Relaxed point defects in In2Sn3S7 (P21/m)

Each is one defect in a periodic cell, named by the atoms that it adds and removes. Nearby atoms may have rearranged, and its site needn't be the most stable one. Unless it was free, the lattice is the bulk crystal's, which may come from another functional.

S in place of one Sn atom (In12S43Sn17, charge +2), loosely relaxed in r2SCAN:
72
Lattice="0 -11.3729 0 -11.5295 0 -0.0016 3.5779 0 -12.7444" pbc="T T T"
Sn 0.033 -4.736 -12.553
Sn -0.011 -8.54 -12.433
Sn -0.012 -0.929 -12.428
S -6.512 -8.464 -11.959
S -6.501 -4.746 -11.993
S -6.504 -1.018 -11.957
In -8.179 -6.644 -11.161
In -8.17 -2.84 -11.159
In -8.089 -10.426 -11.145
S -1.434 -6.638 -11.112
S -1.433 -2.836 -11.104
S -1.491 -10.426 -11.021
S 1.756 -8.544 -10.435
S 1.757 -4.739 -10.423
S 1.763 -0.938 -10.435
S -4.161 -8.516 -9.341
S -4.165 -4.741 -9.285
S -4.162 -0.973 -9.338
Sn -1.385 -8.533 -9.088
Sn -1.299 -4.746 -9.148
Sn -1.394 -0.959 -9.09
S -7.295 -10.429 -8.579
S -7.299 -6.634 -8.545
S -7.3 -2.855 -8.543
Sn -4.817 -10.428 -7.816
In -8.997 -8.523 -7.797
Sn -4.848 -6.647 -7.78
In -8.973 -4.741 -7.765
Sn -4.849 -2.84 -7.771
In -9.001 -0.956 -7.802
S 0.767 -10.422 -7.621
S 0.804 -6.609 -7.462
S 0.806 -2.871 -7.46
S -2.485 -10.425 -6.681
S -2.533 -6.629 -6.643
S -2.532 -2.856 -6.642
S -5.446 -8.592 -6.034
S -5.442 -0.891 -6.029
S -5.45 -4.735 -5.928
S -8.731 -8.593 -5.251
S -8.725 -0.896 -5.256
S -8.656 -4.747 -5.16
In 0.973 -10.433 -5.14
Sn -3.091 -8.529 -4.921
In 1.044 -6.674 -4.94
Sn -3.097 -4.743 -4.859
In 1.051 -2.814 -4.938
Sn -3.085 -0.952 -4.921
S -0.591 -4.739 -4.161
Sn -6.538 -10.428 -4.124
S -0.596 -8.571 -4.134
S -0.593 -0.909 -4.131
Sn -6.726 -6.479 -3.783
Sn -6.704 -3.017 -3.803
S -3.798 -10.427 -3.39
S -3.823 -6.672 -3.368
S -3.816 -2.81 -3.367
S -9.528 -10.428 -2.296
S -9.656 -6.654 -2.303
S -9.654 -2.831 -2.306
S -6.497 -4.747 -1.865
In 0.212 -4.741 -1.592
S -6.699 -8.848 -1.509
In 0.219 -8.483 -1.528
In 0.226 -1.001 -1.521
S -6.699 -0.638 -1.51
S -7.846 -10.429 -0.946
S -1.271 -10.43 -0.781
S -1.408 -6.616 -0.765
S -1.401 -2.867 -0.764
Sn -8.134 -6.683 -0.079
Sn -8.13 -2.797 -0.086

S in place of one In atom (In11S43Sn18, charge +1), loosely relaxed in r2SCAN:
72
Lattice="0 -11.3729 0 -11.5295 0 -0.0016 3.5779 0 -12.7444" pbc="T T T"
Sn -0.061 -8.518 -12.556
Sn 0.167 -4.738 -12.61
Sn -0.055 -0.949 -12.559
S -6.561 -8.505 -12.01
S -6.564 -4.747 -11.987
S -6.558 -0.989 -12.005
In -8.159 -10.429 -11.213
S -1.489 -10.422 -11.164
In -8.198 -6.632 -11.181
In -8.195 -2.853 -11.175
S -1.493 -6.67 -11.101
S -1.485 -2.806 -11.104
S 1.733 -8.559 -10.418
S 1.708 -4.739 -10.409
S 1.731 -0.92 -10.42
S -4.197 -8.533 -9.356
S -4.194 -0.951 -9.357
S -4.157 -4.742 -9.348
Sn -1.476 -8.533 -9.2
Sn -1.371 -4.741 -9.197
Sn -1.472 -0.949 -9.204
S -7.305 -10.43 -8.608
S -7.299 -6.594 -8.584
S -7.299 -2.896 -8.581
In -8.942 -8.474 -7.931
In -8.941 -1.009 -7.934
Sn -4.832 -6.632 -7.763
Sn -4.829 -2.851 -7.764
Sn -4.822 -10.428 -7.736
In -9.031 -4.741 -7.716
S 0.803 -6.684 -7.484
S 0.804 -2.796 -7.482
S 0.843 -10.428 -7.273
S -2.498 -10.43 -6.656
S -2.507 -6.624 -6.683
S -2.505 -2.863 -6.683
S -5.426 -8.531 -6.037
S -5.471 -4.744 -6.044
S -5.426 -0.957 -6.043
S -9.963 -10.431 -5.307
S -8.673 -8.769 -5.31
S -8.677 -0.726 -5.31
S -8.801 -4.745 -5.186
Sn -3.045 -8.516 -4.922
In 0.926 -6.632 -4.947
Sn -3.145 -4.744 -4.948
In 0.93 -2.848 -4.944
Sn -3.045 -0.976 -4.922
S -0.634 -8.508 -4.166
S -0.638 -0.972 -4.161
S -0.702 -4.739 -4.139
Sn -6.541 -6.65 -3.512
Sn -6.547 -2.835 -3.513
Sn -6.447 -10.429 -3.435
S -3.826 -6.625 -3.369
S -3.834 -2.864 -3.369
S -3.715 -10.432 -3.347
S -9.588 -10.433 -2.284
S -9.705 -6.657 -2.347
S -9.705 -2.838 -2.342
In 0.211 -8.577 -1.676
S -6.491 -4.747 -1.671
In 0.214 -0.912 -1.671
In 0.199 -4.746 -1.589
S -6.443 -8.515 -1.541
S -6.446 -0.985 -1.536
S -1.381 -10.429 -0.784
S -1.436 -6.625 -0.762
S -1.434 -2.857 -0.754
Sn -8.088 -10.433 -0.166
Sn -8.059 -6.651 -0.191
Sn -8.044 -2.837 -0.189

Sn in place of one S atom (In12S41Sn19, charge -2), relaxed in r2SCAN:
72
Lattice="0 -11.3729 0 -11.5295 0 -0.0016 3.5779 0 -12.7444" pbc="T T T"
Sn 0.204 -8.514 -12.683
Sn -0.16 -4.717 -12.742
Sn 0.198 -1.033 -12.663
S -6.627 -8.484 -11.943
S -6.748 -4.753 -11.941
S -6.538 -0.949 -11.935
S -1.471 -6.606 -11.456
In -8.151 -10.407 -11.176
In -8.341 -6.644 -11.159
In -8.278 -2.847 -11.155
S -1.403 -2.801 -11.186
Sn -2.703 -10.286 -10.817
S 1.585 -8.605 -10.45
S 1.495 -4.748 -10.521
S 1.657 -0.88 -10.454
S -4.087 -4.711 -9.566
S -3.974 -0.744 -9.55
S -4.131 -8.645 -9.545
Sn -1.462 -4.846 -9.427
S -7.522 -6.599 -8.681
S -7.48 -2.897 -8.679
Sn -1.269 -1.199 -8.714
S -7.369 -10.436 -8.595
Sn -1.123 -8.501 -8.357
In -9.159 -4.742 -7.951
Sn -4.816 -2.861 -7.864
Sn -4.826 -10.392 -7.823
In -8.947 -8.509 -7.755
Sn -4.852 -6.523 -7.837
In -8.995 -1.005 -7.834
S 0.748 -10.391 -7.482
S 0.674 -2.804 -7.493
S 0.692 -6.748 -7.402
S -2.386 -6.862 -6.658
S -2.368 -2.659 -6.729
S -2.462 -10.381 -6.639
S -5.569 -4.603 -6.042
S -5.454 -0.826 -5.976
S -5.501 -8.681 -5.902
S -8.732 -4.749 -5.406
S -8.716 -0.949 -5.307
S -8.694 -8.572 -5.223
In 1.07 -10.43 -4.962
Sn -3.118 -8.526 -4.885
In 1.116 -2.878 -4.899
Sn -3.059 -0.971 -4.931
In 1.126 -6.618 -4.808
Sn -3.131 -4.748 -4.836
Sn -6.32 -10.448 -4.084
S -0.592 -8.533 -4.114
S -0.563 -0.949 -4.137
S -0.485 -4.715 -3.976
Sn -6.412 -2.836 -3.794
Sn -6.524 -6.716 -3.649
S -3.703 -10.461 -3.35
S -3.896 -6.8 -3.23
S -3.834 -2.65 -3.23
S -9.673 -10.434 -2.334
S -9.588 -6.682 -2.266
S -9.565 -2.799 -2.266
S -6.41 -4.725 -1.709
S -6.512 -8.502 -1.554
In 0.259 -8.503 -1.551
In 0.427 -4.736 -1.592
In 0.296 -0.97 -1.534
S -6.506 -0.972 -1.408
S -1.35 -10.439 -0.811
S -1.537 -6.728 -0.778
S -1.454 -2.732 -0.778
Sn -7.932 -10.424 -0.52
Sn -7.586 -6.595 -0.09
Sn -7.791 -2.83 -0.15

In in place of one S atom (In13S41Sn18, charge +1), loosely relaxed in r2SCAN:
72
Lattice="0 -11.3729 0 -11.5295 0 -0.0016 3.5779 0 -12.7444" pbc="T T T"
Sn -4.401 -10.412 -12.724
Sn -0.094 -4.701 -12.557
Sn -0.217 -8.59 -12.365
Sn -0.216 -0.846 -12.296
S -6.581 -8.606 -11.991
S -6.571 -4.753 -11.985
S -6.55 -0.88 -11.985
S -1.458 -6.655 -11.35
In -8.212 -2.886 -11.255
In -8.216 -6.609 -11.239
S -1.438 -2.776 -11.167
In -8.064 -10.419 -10.974
S -1.538 -10.401 -10.964
S 1.738 -8.551 -10.504
S 1.693 -4.747 -10.469
S 1.763 -0.917 -10.499
S -4.22 -8.504 -9.406
S -4.224 -4.765 -9.432
S -4.179 -0.94 -9.417
Sn -1.53 -8.534 -8.822
Sn -1.551 -4.723 -8.834
Sn -1.501 -0.957 -8.793
S -7.354 -2.846 -8.664
S -7.365 -6.653 -8.616
S -7.337 -10.415 -8.519
In -9.053 -4.735 -7.859
Sn -4.838 -10.431 -7.801
In -9.059 -8.502 -7.803
Sn -4.919 -6.63 -7.818
Sn -4.906 -2.836 -7.844
In -9.015 -0.979 -7.809
S 0.748 -10.433 -7.569
S 0.742 -6.636 -7.48
S 0.735 -2.822 -7.498
S -2.44 -10.273 -6.903
S -2.473 -2.996 -6.928
S -2.515 -6.598 -6.748
S -5.503 -0.949 -6.192
S -5.41 -8.529 -6.059
S -5.431 -4.743 -6.101
S -8.648 -4.725 -5.317
S -8.654 -0.926 -5.268
S -8.702 -8.576 -5.24
In 1.044 -10.457 -5.048
Sn -3.078 -8.491 -4.967
In 1.15 -2.848 -4.954
In 1.139 -6.589 -4.948
Sn -3.109 -4.738 -4.929
Sn -3.076 -1.018 -4.923
S -0.576 -8.528 -4.207
S -0.586 -4.712 -4.192
S -0.411 -0.925 -4.013
Sn -7.013 -10.433 -3.497
Sn -6.609 -6.652 -3.503
Sn -6.513 -2.844 -3.519
S -3.828 -10.304 -3.362
S -3.737 -6.637 -3.416
S -3.805 -2.978 -3.311
S -9.511 -6.568 -2.356
S -9.403 -2.996 -2.31
S -9.497 -10.4 -2.243
In -10.945 -1.136 -1.651
In 0.455 -8.397 -1.642
In 0.254 -4.752 -1.595
In -2.062 -10.374 -1.522
S -6.463 -8.523 -1.548
S -6.376 -4.777 -1.492
S -6.45 -0.974 -1.534
S -1.33 -6.718 -0.873
S -1.273 -2.757 -0.893
Sn -7.692 -6.643 -0.051
Sn -7.799 -2.878 -0.111

In in place of one S atom (In13S41Sn18, charge +3), relaxed in r2SCAN:
72
Lattice="0 -11.3729 0 -11.5295 0 -0.0016 3.5779 0 -12.7444" pbc="T T T"
Sn 0.194 -1.031 -12.743
Sn -0.163 -4.743 -12.516
S -6.645 -8.532 -11.966
S -6.635 -4.734 -12.045
S -6.638 -0.942 -11.969
In -8.191 -10.428 -11.16
In -8.196 -6.616 -11.154
S -1.41 -6.658 -11.081
In -8.193 -2.857 -11.148
S -1.404 -2.807 -11.076
In -2.583 -10.416 -10.599
S 1.591 -8.555 -10.479
S 1.597 -0.922 -10.462
S 1.717 -4.739 -10.421
S -4.289 -8.609 -9.371
S -4.245 -4.746 -9.444
S -4.272 -0.87 -9.366
Sn -1.556 -4.749 -9.205
Sn -0.638 -8.342 -8.997
Sn -0.667 -1.161 -8.988
S -7.347 -10.425 -8.583
S -7.317 -6.664 -8.6
S -7.315 -2.826 -8.603
In -8.991 -4.746 -7.909
Sn -4.814 -6.644 -7.816
Sn -4.814 -2.836 -7.821
Sn -4.873 -10.426 -7.743
In -8.812 -8.54 -7.616
In -8.823 -0.933 -7.641
S 0.833 -10.413 -7.503
S 0.793 -6.73 -7.523
S 0.8 -2.748 -7.533
S -2.512 -10.422 -6.692
S -2.485 -6.665 -6.734
S -2.487 -2.81 -6.736
S -5.473 -8.508 -6.059
S -5.437 -4.735 -6.123
S -5.472 -0.966 -6.048
S -8.805 -4.735 -5.375
S -8.722 -8.536 -5.126
S -8.725 -0.944 -5.146
In 1.023 -10.423 -4.958
Sn -3.107 -8.552 -4.992
Sn -3.118 -4.74 -5.004
Sn -3.108 -0.924 -4.997
In 1.053 -6.649 -4.903
In 1.046 -2.827 -4.914
S -0.648 -8.527 -4.162
S -0.662 -4.739 -4.179
S -0.646 -0.941 -4.167
Sn -6.474 -10.423 -3.67
Sn -6.571 -6.615 -3.577
Sn -6.564 -2.853 -3.594
S -3.764 -10.424 -3.376
S -3.794 -6.641 -3.433
S -3.788 -2.834 -3.434
S -9.737 -10.432 -2.323
S -9.702 -6.622 -2.294
S -9.707 -2.856 -2.299
S -6.539 -8.538 -1.642
In 0.205 -8.516 -1.593
In 0.192 -4.74 -1.639
In 0.199 -0.965 -1.591
S -6.531 -0.945 -1.647
S -6.488 -4.741 -1.532
S -1.447 -10.42 -0.771
S -1.494 -6.691 -0.757
S -1.497 -2.777 -0.749
Sn -8.035 -10.431 -0.402
Sn -7.954 -6.634 -0.178
Sn -7.968 -2.852 -0.197
Sn -3.37 -8.455 -0.029

In in place of one S atom (In13S41Sn18, charge -1), loosely relaxed in r2SCAN:
72
Lattice="0 -11.3729 0 -11.5295 0 -0.0016 3.5779 0 -12.7444" pbc="T T T"
Sn -0.103 -4.748 -12.676
S -6.654 -8.5 -11.959
S -6.715 -4.733 -11.936
S -6.715 -0.971 -11.921
Sn -3.973 -10.518 -11.437
S -1.506 -2.822 -11.318
In -8.281 -10.411 -11.215
S -1.335 -10.412 -11.157
S -1.521 -6.676 -11.229
In -8.322 -6.605 -11.174
In -8.343 -2.885 -11.162
S 1.537 -8.55 -10.522
S 1.457 -4.748 -10.518
S 1.494 -0.933 -10.537
S -4.115 -8.716 -9.565
S -4.062 -4.761 -9.535
S -4.072 -0.834 -9.519
Sn -1.459 -4.732 -9.259
Sn -1.143 -8.496 -9.159
Sn -0.935 -1.04 -9.168
S -7.504 -6.579 -8.687
S -7.513 -2.899 -8.685
S -7.396 -10.423 -8.636
Sn -4.81 -10.458 -7.852
In -9.027 -8.479 -7.867
Sn -4.853 -6.604 -7.856
In -9.154 -4.742 -7.867
Sn -4.848 -2.939 -7.851
In -8.968 -0.988 -7.808
S 0.707 -10.45 -7.695
S 0.67 -6.664 -7.501
S 0.694 -2.792 -7.478
S -2.483 -10.451 -6.658
S -2.401 -6.674 -6.56
S -2.405 -2.898 -6.563
S -5.486 -8.692 -5.961
S -5.499 -0.852 -5.956
S -5.436 -4.795 -5.881
S -8.784 -8.623 -5.299
S -8.728 -4.742 -5.318
S -8.77 -0.868 -5.25
In 0.925 -10.439 -5.196
Sn -3.075 -8.539 -4.965
In 1.099 -6.638 -4.953
Sn -3.068 -1.022 -4.976
Sn -3.093 -4.787 -4.922
In 1.102 -2.856 -4.917
Sn -6.244 -10.454 -4.204
S -0.568 -8.576 -4.142
S -0.6 -4.758 -4.108
S -0.577 -0.927 -4.137
Sn -6.474 -6.725 -3.561
Sn -6.418 -2.854 -3.631
S -3.716 -10.474 -3.38
S -3.764 -6.709 -3.3
S -3.741 -2.863 -3.303
S -9.645 -6.682 -2.306
S -9.68 -2.799 -2.302
In -8.362 -10.435 -1.843
S -6.499 -4.757 -1.68
In 0.242 -4.751 -1.563
In 0.155 -8.404 -1.535
S -6.476 -1.06 -1.519
In 0.141 -1.071 -1.516
S -6.487 -8.448 -1.442
S -1.267 -10.419 -0.951
S -1.477 -6.609 -0.82
S -1.506 -2.873 -0.808
Sn -7.804 -2.832 -0.171
Sn -7.885 -6.667 -0.122
Sn -3.769 -8.461 -0.002
Sn -3.713 -1.019 -0.042

In in place of one S atom (In13S41Sn18, charge -3), loosely relaxed in r2SCAN:
72
Lattice="0 -11.3729 0 -11.5295 0 -0.0016 3.5779 0 -12.7444" pbc="T T T"
Sn -4.108 -2.838 -12.724
Sn -0.221 -8.509 -12.553
Sn -0.197 -1.001 -12.596
Sn -0.24 -4.785 -12.522
S -6.568 -8.531 -11.996
S -6.658 -4.76 -11.968
S -6.589 -0.987 -12.001
Sn -3.916 -10.48 -11.526
In -8.231 -10.463 -11.295
S -1.558 -2.812 -11.346
S -1.546 -6.717 -11.229
In -8.289 -6.616 -11.241
In -8.273 -2.884 -11.244
S -1.345 -10.459 -11.005
S 1.666 -8.572 -10.542
S 1.57 -4.735 -10.482
S 1.653 -0.973 -10.524
S -4.137 -8.675 -9.601
S -4.19 -0.842 -9.556
S -4.245 -4.667 -9.512
Sn -1.475 -8.465 -8.782
Sn -1.643 -4.728 -8.793
S -7.375 -10.431 -8.706
S -7.469 -6.575 -8.695
S -7.423 -2.878 -8.652
Sn -1.48 -0.945 -8.717
Sn -4.859 -10.414 -7.866
In -9.014 -8.516 -7.914
Sn -4.924 -6.571 -7.867
In -9.164 -4.754 -7.886
In -9.035 -0.979 -7.902
Sn -4.921 -2.907 -7.845
S 0.705 -10.448 -7.65
S 0.715 -6.711 -7.467
S 0.707 -2.819 -7.439
S -2.419 -10.463 -7.017
S -2.389 -6.448 -6.913
S -2.456 -2.938 -6.894
S -5.562 -0.844 -6.184
S -5.589 -8.709 -6.118
S -5.484 -4.694 -6.105
S -8.68 -8.626 -5.343
S -8.671 -4.774 -5.338
S -8.683 -0.904 -5.332
In 1.051 -10.46 -5.152
Sn -3.059 -8.532 -4.886
In 1.173 -6.672 -4.926
Sn -3.139 -4.761 -4.902
In 1.179 -2.876 -4.888
Sn -3.08 -0.988 -4.906
Sn -6.276 -10.457 -4.326
S -0.578 -4.786 -4.168
S -0.393 -8.614 -4.087
S -0.464 -0.927 -4.13
Sn -6.527 -6.69 -3.468
Sn -6.497 -2.847 -3.463
S -3.874 -10.484 -3.311
S -3.857 -6.566 -3.294
S -3.815 -2.93 -3.296
S -9.554 -6.636 -2.29
S -9.591 -2.859 -2.327
In -8.327 -10.464 -1.983
In 0.239 -8.42 -1.563
S -6.483 -4.755 -1.566
In 0.244 -4.756 -1.596
In 0.212 -1.102 -1.578
S -6.492 -8.441 -1.487
S -6.463 -1.067 -1.457
S -1.177 -10.444 -1.006
S -1.419 -6.655 -0.875
S -1.43 -2.883 -0.87
Sn -7.866 -6.694 -0.062

In in place of one S atom (In13S41Sn18, charge +2, atomic moments summing to 0.7 μB), relaxed in r2SCAN:
72
Lattice="0 -11.3729 0 -11.5295 0 -0.0016 3.5779 0 -12.7444" pbc="T T T"
Sn -0.068 -4.716 -12.539
Sn -0.185 -8.577 -12.345
Sn -0.199 -0.856 -12.306
S -6.573 -8.6 -11.992
S -6.571 -4.751 -11.985
S -6.563 -0.889 -12
S -1.413 -6.663 -11.253
In -8.204 -6.609 -11.22
In -8.204 -2.885 -11.238
S -1.423 -2.772 -11.161
S -1.531 -10.408 -10.97
In -8.032 -10.423 -10.947
S 1.752 -8.56 -10.494
S 1.687 -4.744 -10.456
S 1.77 -0.917 -10.495
S -4.203 -8.517 -9.373
S -4.182 -4.749 -9.389
S -4.189 -0.941 -9.382
Sn -1.45 -4.716 -8.886
Sn -1.491 -8.54 -8.844
Sn -1.486 -0.953 -8.845
S -7.343 -6.653 -8.613
S -7.341 -2.836 -8.635
S -7.326 -10.421 -8.494
Sn -4.835 -10.426 -7.775
In -9.044 -8.5 -7.804
Sn -4.901 -6.627 -7.803
In -9.022 -4.737 -7.849
Sn -4.897 -2.841 -7.818
In -9.028 -0.977 -7.81
S 0.756 -10.425 -7.576
S 0.749 -6.627 -7.509
S 0.743 -2.84 -7.521
S -2.451 -10.327 -6.825
S -2.5 -6.603 -6.761
S -2.477 -2.941 -6.849
S -5.429 -4.736 -6.078
S -5.459 -0.943 -6.096
S -5.415 -8.533 -6.043
S -8.663 -4.736 -5.311
S -8.696 -0.926 -5.26
S -8.722 -8.57 -5.248
In 1.017 -10.445 -5.054
Sn -3.068 -8.474 -4.989
In 1.123 -6.6 -4.968
In 1.124 -2.866 -4.978
Sn -3.079 -1.016 -4.955
Sn -3.087 -4.748 -4.947
S -0.588 -8.536 -4.19
S -0.58 -4.73 -4.19
S -0.508 -0.939 -4.111
Sn -7.02 -10.434 -3.507
Sn -6.605 -6.648 -3.525
Sn -6.575 -2.84 -3.531
S -3.803 -10.365 -3.42
S -3.743 -6.637 -3.413
S -3.774 -2.916 -3.382
S -9.514 -6.563 -2.35
S -9.566 -10.423 -2.272
S -9.461 -2.953 -2.337
In -11.017 -1.119 -1.657
S -6.479 -8.527 -1.553
In -11.062 -8.39 -1.64
In 0.248 -4.744 -1.593
In -2.074 -10.397 -1.543
S -6.384 -4.761 -1.528
S -6.48 -0.965 -1.546
S -1.318 -6.723 -0.857
S -1.298 -2.758 -0.878
Sn -7.748 -6.627 -0.094
Sn -7.828 -2.877 -0.12
Sn -7.963 -10.422 0

In in place of one Sn atom (In13S42Sn17, charge -3), loosely relaxed in r2SCAN:
72
Lattice="0 -11.3729 0 -11.5295 0 -0.0016 3.5779 0 -12.7444" pbc="T T T"
Sn -0.066 -8.531 -12.481
Sn -0.014 -4.737 -12.464
Sn -0.057 -0.938 -12.54
S -6.567 -8.554 -11.977
S -6.513 -4.741 -11.953
S -6.58 -0.958 -11.973
S -1.507 -10.435 -11.304
In -8.207 -10.44 -11.164
In -8.166 -6.652 -11.179
In -8.184 -2.838 -11.176
S -1.458 -2.866 -11.073
S -1.467 -6.612 -11.036
S 1.677 -0.956 -10.458
S 1.701 -8.534 -10.443
S 1.734 -4.746 -10.44
S -4.232 -8.482 -9.424
S -4.168 -4.726 -9.397
S -4.214 -0.961 -9.422
Sn -1.455 -4.736 -9.053
Sn -1.552 -0.951 -9.073
Sn -1.6 -8.508 -9.01
S -7.411 -10.434 -8.6
S -7.356 -6.657 -8.602
S -7.35 -2.828 -8.605
In -4.928 -10.412 -7.82
In -9.077 -8.56 -7.8
Sn -4.871 -6.616 -7.803
In -8.998 -4.742 -7.792
Sn -4.855 -2.829 -7.804
In -9.066 -0.934 -7.796
S 0.72 -10.44 -7.469
S 0.768 -6.63 -7.491
S 0.771 -2.853 -7.493
S -2.473 -6.788 -6.893
S -2.474 -2.647 -6.879
S -2.533 -10.406 -6.689
S -5.539 -4.723 -6.183
S -5.464 -8.473 -6.045
S -5.465 -0.974 -6.032
S -8.635 -4.75 -5.275
S -8.703 -8.54 -5.248
S -8.7 -0.953 -5.241
Sn -3.12 -8.526 -4.996
Sn -3.116 -0.928 -4.992
In 1.075 -10.43 -4.942
In 1.138 -6.618 -4.943
Sn -3.045 -4.723 -4.922
In 1.139 -2.875 -4.945
S -0.609 -8.514 -4.171
S -0.606 -0.961 -4.169
S -0.419 -4.742 -4.086
Sn -6.562 -10.407 -3.618
Sn -6.452 -6.639 -3.607
Sn -6.452 -2.817 -3.64
S -3.786 -10.413 -3.416
S -3.815 -6.783 -3.306
S -3.801 -2.671 -3.299
S -9.667 -10.434 -2.315
S -9.568 -6.677 -2.276
S -9.588 -2.817 -2.278
S -6.484 -8.572 -1.586
In 0.23 -8.536 -1.593
In 0.328 -4.755 -1.583
S -6.44 -4.746 -1.581
In 0.215 -0.959 -1.587
S -6.495 -0.927 -1.643
S -1.416 -10.434 -0.786
S -1.328 -6.619 -0.794
S -1.346 -2.897 -0.794
Sn -7.879 -10.433 -0.177
Sn -7.918 -6.643 -0.197
Sn -7.925 -2.841 -0.217

In in place of one Sn atom (In13S42Sn17, charge -1), loosely relaxed in r2SCAN:
72
Lattice="0 -11.3729 0 -11.5295 0 -0.0016 3.5779 0 -12.7444" pbc="T T T"
Sn 0.026 -4.732 -12.562
Sn 0.036 -8.52 -12.539
Sn 0.039 -0.942 -12.546
S -6.558 -8.541 -11.973
S -6.557 -4.735 -11.968
S -6.556 -0.942 -11.973
In -8.171 -6.643 -11.155
S -1.455 -6.617 -11.152
In -8.181 -10.429 -11.141
S -1.486 -10.42 -11.135
S -1.452 -2.851 -11.15
In -8.173 -2.829 -11.149
S 1.704 -8.529 -10.454
S 1.724 -4.734 -10.456
S 1.694 -0.947 -10.455
S -4.161 -8.474 -9.377
S -4.157 -1.007 -9.377
S -4.159 -4.735 -9.332
Sn -1.453 -8.522 -9.179
Sn -1.351 -4.741 -9.18
Sn -1.439 -0.954 -9.183
S -7.377 -10.426 -8.595
S -7.339 -6.639 -8.573
S -7.333 -2.843 -8.569
In -4.882 -10.428 -7.828
In -9.034 -8.552 -7.78
Sn -4.846 -6.642 -7.783
In -9.015 -4.735 -7.775
Sn -4.843 -2.829 -7.782
In -9.026 -0.927 -7.782
S 0.739 -10.429 -7.508
S 0.774 -6.631 -7.512
S 0.773 -2.837 -7.513
S -2.515 -10.423 -6.673
S -2.492 -6.623 -6.683
S -2.49 -2.852 -6.69
S -5.438 -8.481 -6.027
S -5.431 -4.737 -6.049
S -5.44 -0.996 -6.022
S -8.714 -8.535 -5.236
S -8.711 -4.742 -5.235
S -8.717 -0.948 -5.238
In 1.058 -10.424 -4.98
Sn -3.109 -8.546 -4.972
In 1.079 -6.641 -4.971
Sn -3.091 -4.733 -4.954
In 1.077 -2.843 -4.973
Sn -3.108 -0.938 -4.975
S -0.621 -8.523 -4.163
S -0.61 -4.74 -4.175
S -0.619 -0.946 -4.163
Sn -6.562 -10.427 -3.609
Sn -6.56 -6.643 -3.608
Sn -6.564 -2.837 -3.609
S -3.793 -10.429 -3.378
S -3.768 -6.63 -3.387
S -3.772 -2.843 -3.381
S -9.669 -10.425 -2.306
S -9.654 -6.637 -2.304
S -9.658 -2.849 -2.3
S -6.499 -8.542 -1.637
In 0.231 -8.524 -1.585
S -6.498 -4.744 -1.597
In 0.239 -4.745 -1.591
In 0.232 -0.951 -1.583
S -6.494 -0.945 -1.641
S -1.393 -10.423 -0.769
S -1.392 -6.63 -0.773
S -1.387 -2.85 -0.771
Sn -7.979 -10.434 -0.211
Sn -7.96 -6.639 -0.201
Sn -7.96 -2.85 -0.201

In in place of one Sn atom (In13S42Sn17, charge -4, atomic moments summing to 0.7 μB), relaxed in r2SCAN:
72
Lattice="0 -11.3729 0 -11.5295 0 -0.0016 3.5779 0 -12.7444" pbc="T T T"
Sn -0.205 -4.745 -12.457
Sn -0.168 -0.963 -12.483
Sn -0.162 -8.513 -12.449
S -6.528 -8.553 -11.975
S -6.471 -4.75 -11.972
S -6.546 -0.964 -11.981
S -1.525 -10.421 -11.299
In -8.211 -10.445 -11.221
In -8.184 -6.657 -11.24
In -8.201 -2.832 -11.237
S -1.469 -2.88 -11.132
S -1.464 -6.607 -11.039
S 1.716 -8.541 -10.468
S 1.759 -4.745 -10.467
S 1.691 -0.954 -10.47
S -4.248 -8.475 -9.444
S -4.205 -4.707 -9.429
S -4.249 -0.973 -9.443
Sn -1.556 -4.737 -8.914
Sn -1.667 -8.498 -8.817
Sn -1.655 -0.916 -8.81
S -7.343 -6.649 -8.652
S -7.41 -10.433 -8.636
S -7.352 -2.83 -8.644
In -9.069 -8.55 -7.851
In -9.028 -4.747 -7.861
In -4.946 -10.403 -7.826
Sn -4.877 -6.612 -7.817
Sn -4.885 -2.822 -7.814
In -9.079 -0.939 -7.847
S 0.728 -10.432 -7.461
S 0.751 -6.638 -7.51
S 0.752 -2.854 -7.502
S -2.452 -6.69 -6.992
S -2.482 -2.683 -6.909
S -2.517 -10.467 -6.822
S -5.522 -4.71 -6.194
S -5.49 -8.451 -6.094
S -5.47 -0.984 -6.055
S -8.653 -8.545 -5.303
S -8.615 -4.753 -5.329
S -8.677 -0.964 -5.286
In 1.177 -6.635 -4.966
In 1.16 -2.881 -4.964
Sn -3.135 -0.927 -4.96
In 1.12 -10.425 -4.927
Sn -3.144 -8.497 -4.912
Sn -3.075 -4.736 -4.851
S -0.503 -8.504 -4.15
S -0.577 -0.969 -4.192
S -0.378 -4.758 -4.097
Sn -6.585 -10.424 -3.555
Sn -6.519 -2.829 -3.568
Sn -6.522 -6.639 -3.536
S -3.815 -10.455 -3.381
S -3.819 -2.686 -3.296
S -3.868 -6.699 -3.232
S -9.566 -10.452 -2.317
S -9.465 -6.667 -2.283
S -9.508 -2.83 -2.296
S -6.455 -8.581 -1.563
In 0.305 -8.544 -1.614
In 0.362 -4.761 -1.607
In 0.266 -0.962 -1.613
S -6.475 -0.936 -1.587
S -6.449 -4.734 -1.535
S -1.255 -6.639 -0.86
S -1.278 -2.891 -0.86
S -1.325 -10.43 -0.845
Sn -7.81 -10.434 -0.102
Sn -7.973 -6.633 -0.111
Sn -7.953 -2.84 -0.131
